Relaxed structures from a DFT study of TiBr4 adsorbed on fluorinated α-Al2O3(0001), with 15.3 bridging F per nm²

They can include metastable forms and reference structures, such as a clean host or a free molecule. Learned potentials proposed many of the starting structures, and made any amorphous part.

A slab (Al42Br4F42O42Ti), relaxed in r2SCAN+rVV10 with the first 28 atoms held:
131
Lattice="12.5758 0 0 -6.2879 10.891 0 0 0 27" pbc="T T F"
F 10.91 0.639 5
F 1.387 1.123 5.001
F 3.873 1.349 5.001
F 6.419 2.195 5.001
F 9.472 2.679 5
F -0.618 2.905 5
F 1.928 3.751 5
F 4.981 4.235 5
F 7.466 4.461 5
F -2.563 5.307 5
F 0.489 5.791 5
F 2.975 6.017 5
F 5.521 6.863 5
F -4.002 7.347 5
F -1.516 7.573 5
F 1.03 8.419 5.001
F 4.082 8.903 5
F 6.568 9.129 5
F -3.462 9.975 5
F -0.409 10.459 5
F 2.077 10.684 5
Al 5.391 1.038 5.824
Al 0.899 2.593 5.824
Al 8.984 4.149 5.824
Al 4.492 5.705 5.824
Al 0.001 7.261 5.824
Al -4.49 8.817 5.824
Al 3.594 10.373 5.824
Al 2.696 0.519 6.153
Al 10.78 2.075 6.153
Al 6.289 3.631 6.153
Al 1.797 5.186 6.152
Al -2.694 6.742 6.152
Al 5.391 8.298 6.152
Al 0.899 9.854 6.153
O 4.28 0.076 7.066
O 6.779 0.556 7.067
O 9.605 0.924 7.066
O -0.212 1.632 7.066
O 2.287 2.112 7.066
O 5.114 2.48 7.066
O 7.873 3.188 7.066
O 10.371 3.668 7.066
O 0.622 4.035 7.065
O 3.382 4.744 7.065
O 5.88 5.224 7.066
O 8.706 5.591 7.066
O -1.11 6.3 7.065
O 1.389 6.78 7.066
O 4.215 7.148 7.065
O 6.975 7.856 7.066
O -3.103 8.336 7.066
O -0.276 8.704 7.066
O 2.483 9.412 7.066
O 4.982 9.892 7.066
O -4.768 10.259 7.066
Al 0.001 0 7.882
Al 8.085 1.556 7.883
Al 3.594 3.112 7.881
Al -0.898 4.668 7.881
Al 7.187 6.224 7.881
Al 2.696 7.78 7.88
Al -1.796 9.335 7.881
Al 5.391 1.037 8.426
Al 0.898 2.593 8.425
Al 8.983 4.149 8.426
Al 4.493 5.705 8.425
Al 0.001 7.262 8.425
Al -4.491 8.817 8.425
Al 3.594 10.373 8.426
O 8.362 0.113 9.243
O 11.189 0.483 9.243
O 1.112 0.961 9.242
O 3.871 1.668 9.241
O 6.697 2.038 9.243
O 9.197 2.517 9.243
O -0.621 3.225 9.242
O 2.206 3.594 9.239
O 4.706 4.073 9.242
O 7.463 4.78 9.242
O -2.286 5.15 9.241
O 0.214 5.629 9.239
O 2.973 6.337 9.239
O 5.8 6.706 9.241
O 8.298 7.185 9.241
O -1.52 7.893 9.241
O 1.308 8.262 9.242
O 3.808 8.741 9.241
O 6.566 9.448 9.242
O -3.184 9.817 9.242
O -0.683 10.296 9.243
Al 2.696 0.517 10.162
Al 10.78 2.075 10.165
Al 6.288 3.631 10.165
Al 1.798 5.186 10.155
Al -2.695 6.743 10.161
Al 5.392 8.299 10.162
Al 0.9 9.853 10.165
Al 0.001 0.001 10.477
Al 8.085 1.556 10.478
Al 3.594 3.111 10.476
Al -0.898 4.669 10.476
Al 7.187 6.223 10.476
Al 2.697 7.78 10.476
Al -1.795 9.335 10.476
F 7.057 0.4 11.312
F 9.601 1.243 11.312
F -0.483 1.47 11.312
F 2.564 1.955 11.306
F 5.107 2.8 11.312
F 7.599 3.025 11.312
F -1.925 3.514 11.312
F 0.618 4.358 11.306
F 3.106 4.58 11.306
F 6.157 5.069 11.311
F 8.702 5.911 11.31
F -1.385 6.139 11.306
F 1.669 6.622 11.306
F 4.213 7.466 11.306
F 6.701 7.692 11.311
F -2.824 8.18 11.311
F -0.281 9.02 11.312
F 2.209 9.246 11.313
F 5.26 9.736 11.311
F -4.772 10.578 11.311
F -2.282 10.803 11.31
Br 1.503 3.021 14.341
Br 3.84 6.011 14.341
Br 0.082 6.54 14.343
Ti 1.809 5.191 15.11
Br 1.811 5.19 17.43

A slab (Al42Br4F42O42Ti), relaxed in r2SCAN+rVV10 with the first 28 atoms held:
131
Lattice="12.5758 0 0 -6.2879 10.891 0 0 0 27" pbc="T T F"
F 10.91 0.639 5
F 1.387 1.123 5.001
F 3.873 1.349 5.001
F 6.419 2.195 5.001
F 9.472 2.679 5
F -0.618 2.905 5
F 1.928 3.751 5
F 4.981 4.235 5
F 7.466 4.461 5
F -2.563 5.307 5
F 0.489 5.791 5
F 2.975 6.017 5
F 5.521 6.863 5
F -4.002 7.347 5
F -1.516 7.573 5
F 1.03 8.419 5.001
F 4.082 8.903 5
F 6.568 9.129 5
F -3.462 9.975 5
F -0.409 10.459 5
F 2.077 10.684 5
Al 5.391 1.038 5.824
Al 0.899 2.593 5.824
Al 8.984 4.149 5.824
Al 4.492 5.705 5.824
Al 0.001 7.261 5.824
Al -4.49 8.817 5.824
Al 3.594 10.373 5.824
Al 2.696 0.519 6.153
Al 10.78 2.075 6.153
Al 6.289 3.631 6.153
Al 1.797 5.186 6.152
Al -2.694 6.742 6.152
Al 5.391 8.298 6.152
Al 0.899 9.854 6.153
O 4.28 0.076 7.066
O 6.779 0.556 7.066
O 9.605 0.924 7.067
O -0.212 1.632 7.066
O 2.286 2.112 7.065
O 5.114 2.48 7.065
O 7.873 3.188 7.066
O 10.371 3.668 7.066
O 0.622 4.036 7.065
O 3.381 4.744 7.065
O 5.88 5.224 7.066
O 8.707 5.592 7.066
O -1.11 6.3 7.066
O 1.389 6.78 7.066
O 4.215 7.148 7.066
O 6.975 7.856 7.066
O -3.103 8.335 7.066
O -0.276 8.703 7.066
O 2.483 9.412 7.067
O 4.982 9.891 7.067
O -4.768 10.259 7.066
Al 0.001 0 7.882
Al 8.085 1.556 7.882
Al 3.594 3.112 7.879
Al -0.897 4.668 7.881
Al 7.187 6.224 7.881
Al 2.696 7.78 7.882
Al -1.796 9.335 7.881
Al 5.391 1.037 8.425
Al 0.898 2.593 8.425
Al 8.984 4.149 8.426
Al 4.492 5.706 8.425
Al 0.001 7.261 8.425
Al -4.491 8.817 8.425
Al 3.594 10.373 8.427
O 8.362 0.113 9.244
O 11.189 0.482 9.244
O 1.112 0.961 9.242
O 3.871 1.669 9.24
O 6.697 2.038 9.242
O 9.197 2.517 9.243
O -0.622 3.224 9.242
O 2.206 3.594 9.239
O 4.706 4.073 9.239
O 7.464 4.781 9.241
O -2.286 5.15 9.242
O 0.214 5.629 9.241
O 2.972 6.336 9.242
O 5.799 6.707 9.242
O 8.299 7.185 9.242
O -1.519 7.892 9.242
O 1.307 8.262 9.243
O 3.808 8.74 9.243
O 6.565 9.448 9.243
O -3.184 9.817 9.241
O -0.683 10.296 9.242
Al 2.696 0.518 10.161
Al 10.78 2.075 10.164
Al 6.289 3.631 10.161
Al 1.796 5.186 10.161
Al -2.694 6.742 10.164
Al 5.391 8.298 10.164
Al 0.899 9.854 10.164
Al 0.002 0 10.478
Al 8.085 1.556 10.478
Al 3.594 3.112 10.471
Al -0.898 4.668 10.476
Al 7.188 6.224 10.475
Al 2.696 7.779 10.478
Al -1.795 9.334 10.476
F 7.056 0.401 11.313
F 9.6 1.243 11.312
F -0.484 1.469 11.313
F 2.568 1.956 11.306
F 5.108 2.801 11.307
F 7.598 3.025 11.312
F -1.925 3.513 11.312
F 0.617 4.354 11.308
F 3.106 4.579 11.306
F 6.159 5.069 11.307
F 8.702 5.91 11.31
F -1.383 6.136 11.311
F 1.667 6.623 11.311
F 4.211 7.465 11.312
F 6.701 7.691 11.312
F -2.825 8.181 11.311
F -0.281 9.023 11.312
F 2.21 9.247 11.312
F 5.261 9.736 11.312
F -4.771 10.579 11.312
F -2.281 10.804 11.307
Br 1.399 2.942 14.349
Br 4.792 1.259 14.353
Br 4.553 5.037 14.358
Ti 3.579 3.078 15.134
Br 3.575 3.074 17.454

A slab (Al42Br4F42O42Ti), relaxed in r2SCAN+rVV10 with the first 28 atoms held:
131
Lattice="12.5758 0 0 -6.2879 10.891 0 0 0 27" pbc="T T F"
F 10.91 0.639 5
F 1.387 1.123 5.001
F 3.873 1.349 5.001
F 6.419 2.195 5.001
F 9.472 2.679 5
F -0.618 2.905 5
F 1.928 3.751 5
F 4.981 4.235 5
F 7.466 4.461 5
F -2.563 5.307 5
F 0.489 5.791 5
F 2.975 6.017 5
F 5.521 6.863 5
F -4.002 7.347 5
F -1.516 7.573 5
F 1.03 8.419 5.001
F 4.082 8.903 5
F 6.568 9.129 5
F -3.462 9.975 5
F -0.409 10.459 5
F 2.077 10.684 5
Al 5.391 1.038 5.824
Al 0.899 2.593 5.824
Al 8.984 4.149 5.824
Al 4.492 5.705 5.824
Al 0.001 7.261 5.824
Al -4.49 8.817 5.824
Al 3.594 10.373 5.824
Al 2.696 0.519 6.153
Al 10.78 2.075 6.153
Al 6.289 3.631 6.153
Al 1.797 5.186 6.152
Al -2.694 6.742 6.153
Al 5.391 8.298 6.152
Al 0.899 9.854 6.153
O 4.28 0.076 7.066
O 6.779 0.556 7.066
O 9.605 0.924 7.066
O -0.212 1.632 7.066
O 2.287 2.111 7.066
O 5.114 2.48 7.066
O 7.873 3.188 7.066
O 10.371 3.668 7.066
O 0.621 4.035 7.065
O 3.382 4.744 7.065
O 5.88 5.224 7.066
O 8.707 5.591 7.066
O -1.11 6.3 7.065
O 1.388 6.78 7.065
O 4.216 7.148 7.065
O 6.975 7.856 7.066
O -3.103 8.335 7.066
O -0.277 8.704 7.066
O 2.484 9.412 7.066
O 4.982 9.891 7.066
O -4.768 10.259 7.066
Al 0.001 0 7.882
Al 8.086 1.556 7.883
Al 3.594 3.111 7.88
Al -0.897 4.668 7.881
Al 7.188 6.224 7.881
Al 2.696 7.779 7.88
Al -1.796 9.336 7.882
Al 5.391 1.037 8.426
Al 0.898 2.592 8.425
Al 8.984 4.149 8.426
Al 4.494 5.705 8.425
Al 0.001 7.262 8.425
Al -4.491 8.816 8.426
Al 3.594 10.373 8.426
O 8.362 0.113 9.243
O 11.189 0.483 9.243
O 1.112 0.96 9.242
O 3.871 1.668 9.24
O 6.698 2.038 9.243
O 9.197 2.517 9.243
O -0.621 3.224 9.243
O 2.206 3.594 9.238
O 4.706 4.073 9.242
O 7.463 4.78 9.242
O -2.286 5.15 9.243
O 0.212 5.629 9.238
O 2.973 6.337 9.237
O 5.8 6.706 9.242
O 8.299 7.184 9.242
O -1.519 7.892 9.242
O 1.308 8.263 9.24
O 3.809 8.74 9.242
O 6.566 9.447 9.243
O -3.184 9.817 9.242
O -0.683 10.296 9.243
Al 2.696 0.518 10.161
Al 10.781 2.075 10.165
Al 6.289 3.63 10.163
Al 1.796 5.187 10.153
Al -2.693 6.743 10.164
Al 5.391 8.297 10.165
Al 0.9 9.853 10.164
Al 0.001 -0.001 10.477
Al 8.086 1.556 10.478
Al 3.594 3.112 10.475
Al -0.898 4.668 10.477
Al 7.188 6.223 10.476
Al 2.697 7.78 10.474
Al -1.795 9.335 10.477
F 7.057 0.4 11.312
F 9.601 1.243 11.312
F -0.484 1.468 11.313
F 2.564 1.956 11.304
F 5.107 2.8 11.311
F 7.598 3.024 11.312
F -1.925 3.513 11.312
F 0.618 4.357 11.306
F 3.102 4.582 11.304
F 6.16 5.068 11.311
F 8.702 5.91 11.311
F -1.382 6.138 11.311
F 1.665 6.623 11.298
F 4.21 7.464 11.311
F 6.701 7.691 11.312
F -2.824 8.18 11.311
F -0.28 9.021 11.312
F 2.209 9.246 11.311
F 5.26 9.736 11.312
F -4.772 10.578 11.312
F -2.282 10.804 11.31
Br 1.378 2.849 14.312
Br 4.41 5.133 14.346
Br 0.907 6.605 14.508
Ti 2.254 4.827 15.154
Br 2.313 4.713 17.47

A slab (Al42Br4F42O42Ti), relaxed in r2SCAN+rVV10 with the first 28 atoms held:
131
Lattice="12.5758 0 0 -6.2879 10.891 0 0 0 27" pbc="T T F"
F 10.91 0.639 5
F 1.387 1.123 5.001
F 3.873 1.349 5.001
F 6.419 2.195 5.001
F 9.472 2.679 5
F -0.618 2.905 5
F 1.928 3.751 5
F 4.981 4.235 5
F 7.466 4.461 5
F -2.563 5.307 5
F 0.489 5.791 5
F 2.975 6.017 5
F 5.521 6.863 5
F -4.002 7.347 5
F -1.516 7.573 5
F 1.03 8.419 5.001
F 4.082 8.903 5
F 6.568 9.129 5
F -3.462 9.975 5
F -0.409 10.459 5
F 2.077 10.684 5
Al 5.391 1.038 5.824
Al 0.899 2.593 5.824
Al 8.984 4.149 5.824
Al 4.492 5.705 5.824
Al 0.001 7.261 5.824
Al -4.49 8.817 5.824
Al 3.594 10.373 5.824
Al 2.696 0.519 6.153
Al 10.78 2.075 6.153
Al 6.289 3.631 6.153
Al 1.797 5.186 6.153
Al -2.694 6.742 6.153
Al 5.391 8.298 6.152
Al 0.899 9.854 6.153
O 4.28 0.076 7.067
O 6.778 0.556 7.066
O 9.604 0.924 7.066
O -0.212 1.632 7.066
O 2.287 2.112 7.067
O 5.114 2.48 7.066
O 7.873 3.188 7.066
O 10.371 3.668 7.066
O 0.622 4.036 7.066
O 3.382 4.744 7.066
O 5.88 5.224 7.066
O 8.707 5.592 7.066
O -1.11 6.3 7.066
O 1.388 6.779 7.066
O 4.215 7.147 7.066
O 6.975 7.856 7.066
O -3.103 8.335 7.066
O -0.277 8.703 7.066
O 2.483 9.412 7.066
O 4.982 9.892 7.066
O -4.768 10.259 7.066
Al 0.001 0 7.882
Al 8.085 1.556 7.882
Al 3.594 3.112 7.883
Al -0.897 4.668 7.881
Al 7.187 6.223 7.882
Al 2.696 7.78 7.88
Al -1.796 9.335 7.882
Al 5.391 1.037 8.426
Al 0.899 2.593 8.426
Al 8.984 4.149 8.426
Al 4.492 5.705 8.425
Al 0 7.261 8.425
Al -4.491 8.816 8.425
Al 3.594 10.373 8.425
O 8.362 0.113 9.243
O 11.188 0.482 9.242
O 1.111 0.96 9.24
O 3.87 1.668 9.241
O 6.698 2.038 9.242
O 9.197 2.517 9.243
O -0.622 3.224 9.241
O 2.207 3.595 9.242
O 4.705 4.073 9.243
O 7.464 4.78 9.242
O -2.285 5.151 9.243
O 0.214 5.629 9.241
O 2.972 6.336 9.241
O 5.799 6.706 9.242
O 8.299 7.185 9.243
O -1.519 7.892 9.243
O 1.307 8.263 9.241
O 3.807 8.741 9.24
O 6.565 9.447 9.242
O -3.184 9.817 9.242
O -0.684 10.296 9.243
Al 2.694 0.518 10.16
Al 10.78 2.075 10.164
Al 6.289 3.63 10.162
Al 1.797 5.186 10.16
Al -2.694 6.742 10.164
Al 5.39 8.298 10.161
Al 0.899 9.855 10.164
Al 0 0 10.477
Al 8.085 1.556 10.478
Al 3.594 3.111 10.479
Al -0.898 4.667 10.476
Al 7.187 6.223 10.477
Al 2.694 7.78 10.474
Al -1.796 9.336 10.478
F 7.056 0.402 11.312
F 9.6 1.242 11.312
F -0.485 1.469 11.311
F 2.556 1.956 11.302
F 5.11 2.795 11.308
F 7.6 3.025 11.311
F -1.926 3.513 11.312
F 0.619 4.349 11.305
F 3.108 4.581 11.314
F 6.158 5.067 11.309
F 8.701 5.911 11.312
F -1.382 6.135 11.313
F 1.665 6.625 11.307
F 4.209 7.466 11.305
F 6.699 7.69 11.314
F -2.824 8.18 11.312
F -0.282 9.023 11.312
F 2.209 9.248 11.311
F 5.259 9.735 11.311
F -4.773 10.576 11.31
F -2.283 10.805 11.312
Br 4.862 6.173 14.301
Br 3.548 2.619 14.427
Br 1.125 5.548 14.516
Ti 3.218 4.792 15.177
Br 3.344 4.825 17.493
